Relaxed surfaces of Ti2GeSi3 (Pmmn)

Miller indices refer to the conventional cell with roughly a = 3.6 Å, b = 3.6 Å, c = 13.8 Å. A slab's termination, or an adsorbate's site, needn't be the most stable one. Unless it was free, the lattice is the bulk crystal's, which may come from another functional.

A (001) slab (2 Ge, 6 Si and 4 Ti atoms), relaxed in RPBE with the first 4 atoms held:
12
Lattice="3.5985 0 0 0 3.6244 0 0 0 26.9219" pbc="T T F"
Ti 0.9 2.718 11.927
Si 2.699 0.906 12.504
Ge 2.699 2.718 14.235
Ti 0.9 0.906 14.891
Si 0.9 2.718 7.455
Ti 2.699 0.906 7.93
Si 0.9 0.906 9.914
Si 2.699 2.718 9.915
Si 2.699 0.906 16.916
Si 0.9 2.718 16.918
Ti 2.699 2.718 18.9
Ge 0.9 0.906 19.528

A (001) slab with O added as an adsorbate (4 Ge, 1 O, 12 Si and 8 Ti atoms), relaxed in RPBE with the first 16 atoms held:
25
Lattice="3.5985 3.6244 0 -3.5985 3.6244 0 0 0 26.9219" pbc="T T F"
Ge 0.9 0.906 6.144
Ge 0.9 4.53 6.144
Ti -0.9 2.718 6.772
Ti 2.699 2.718 6.772
Si -0.9 0.906 8.756
Si -2.699 2.718 8.754
Si 0.9 2.718 8.754
Si -0.9 4.53 8.756
Ti 0.9 0.906 10.78
Ti 0.9 4.53 10.78
Ge -0.9 2.718 11.437
Ge 2.699 2.718 11.437
Si -0.9 0.906 13.168
Si -0.9 4.53 13.168
Ti -2.699 2.718 13.745
Ti 0.9 2.718 13.745
Si -0.862 6.343 15.676
Si 0.897 0.92 15.784
Si -0.907 2.718 15.848
Si 0.897 4.517 15.784
Ti 2.712 4.182 17.785
Ti -0.887 4.879 17.785
Si -2.214 2.718 18.172
Si 0.335 2.718 18.419
O 1.964 2.718 19.014

A (001) slab with O added as an adsorbate (4 Ge, 1 O, 12 Si and 8 Ti atoms), relaxed in RPBE with the first 16 atoms held:
25
Lattice="3.5985 3.6244 0 -3.5985 3.6244 0 0 0 26.9219" pbc="T T F"
Ge 0.9 0.906 6.144
Ge 0.9 4.53 6.144
Ti -0.9 2.718 6.772
Ti 2.699 2.718 6.772
Si -0.9 0.906 8.756
Si -2.699 2.718 8.754
Si 0.9 2.718 8.754
Si -0.9 4.53 8.756
Ti 0.9 0.906 10.78
Ti 0.9 4.53 10.78
Ge -0.9 2.718 11.437
Ge 2.699 2.718 11.437
Si -0.9 0.906 13.168
Si -0.9 4.53 13.168
Ti -2.699 2.718 13.745
Ti 0.9 2.718 13.745
Si -0.9 2.72 15.743
Si 0.9 0.907 15.767
Si 2.699 2.72 15.805
Si 0.899 4.532 15.767
Ti -0.9 1.007 17.727
Ti -0.9 4.436 17.728
Si 1.039 2.721 18.302
Si 0.76 6.346 18.302
O 2.699 2.723 19.127

A (001) slab (4 Ge, 12 Si and 8 Ti atoms), relaxed in RPBE with the first 16 atoms held:
24
Lattice="3.5985 3.6244 0 -3.5985 3.6244 0 0 0 26.9219" pbc="T T F"
Ge 0.9 0.906 6.144
Ge 0.9 4.53 6.144
Ti -0.9 2.718 6.772
Ti 2.699 2.718 6.772
Si -0.9 0.906 8.756
Si -2.699 2.718 8.754
Si 0.9 2.718 8.754
Si -0.9 4.53 8.756
Ti 0.9 0.906 10.78
Ti 0.9 4.53 10.78
Ge -0.9 2.718 11.437
Ge 2.699 2.718 11.437
Si -0.9 0.906 13.168
Si -0.9 4.53 13.168
Ti -2.699 2.718 13.745
Ti 0.9 2.718 13.745
Si 0.898 0.906 15.758
Si -0.902 2.718 15.758
Si 2.695 2.718 15.756
Si 0.898 4.531 15.758
Ti -0.894 0.907 17.746
Ti -0.894 4.53 17.746
Si -2.694 2.718 18.208
Si 0.907 2.718 18.209

A (001) slab with CO added as an adsorbate (1 C, 4 Ge, 1 O, 12 Si and 8 Ti atoms), relaxed in RPBE with the first 16 atoms held:
26
Lattice="3.5985 3.6244 0 -3.5985 3.6244 0 0 0 26.9219" pbc="T T F"
Ge 0.9 0.906 6.144
Ge 0.9 4.53 6.144
Ti -0.9 2.718 6.772
Ti 2.699 2.718 6.772
Si -0.9 0.906 8.756
Si -2.699 2.718 8.754
Si 0.9 2.718 8.754
Si -0.9 4.53 8.756
Ti 0.9 0.906 10.78
Ti 0.9 4.53 10.78
Ge -0.9 2.718 11.437
Ge 2.699 2.718 11.437
Si -0.9 0.906 13.168
Si -0.9 4.53 13.168
Ti -2.699 2.718 13.745
Ti 0.9 2.718 13.745
Si 0.896 0.906 15.75
Si -0.9 2.713 15.75
Si 2.699 2.723 15.751
Si 0.903 4.53 15.751
Ti 2.698 4.53 17.695
Ti -0.901 4.531 17.838
Si 0.899 2.718 18.151
Si 0.899 6.342 18.151
C -0.909 4.532 19.94
O -0.914 4.533 21.099

A (001) slab with CO added as an adsorbate (1 C, 4 Ge, 1 O, 12 Si and 8 Ti atoms), relaxed in RPBE with the first 16 atoms held:
26
Lattice="3.5985 3.6244 0 -3.5985 3.6244 0 0 0 26.9219" pbc="T T F"
Si -2.699 2.718 6.205
Si 0.9 2.718 6.205
Ti -0.9 0.906 6.68
Ti -0.9 4.53 6.68
Si 0.9 0.906 8.664
Si -0.9 2.718 8.665
Si 2.699 2.718 8.665
Si 0.9 4.53 8.664
Ti -2.699 2.718 10.677
Ti 0.9 2.718 10.677
Si -0.9 0.906 11.254
Si -0.9 4.53 11.254
Ge -0.9 2.718 12.985
Ge 2.699 2.718 12.985
Ti 0.9 0.906 13.641
Ti 0.9 4.53 13.641
Si 0.899 2.718 15.659
Si -0.9 4.533 15.658
Si 2.698 4.529 15.657
Si 0.898 6.343 15.659
Ti 2.698 2.719 17.6
Ti -0.903 2.717 17.76
Ge 0.898 0.907 18.207
Ge 0.897 4.53 18.207
C -0.915 2.71 19.862
O -0.924 2.705 21.023
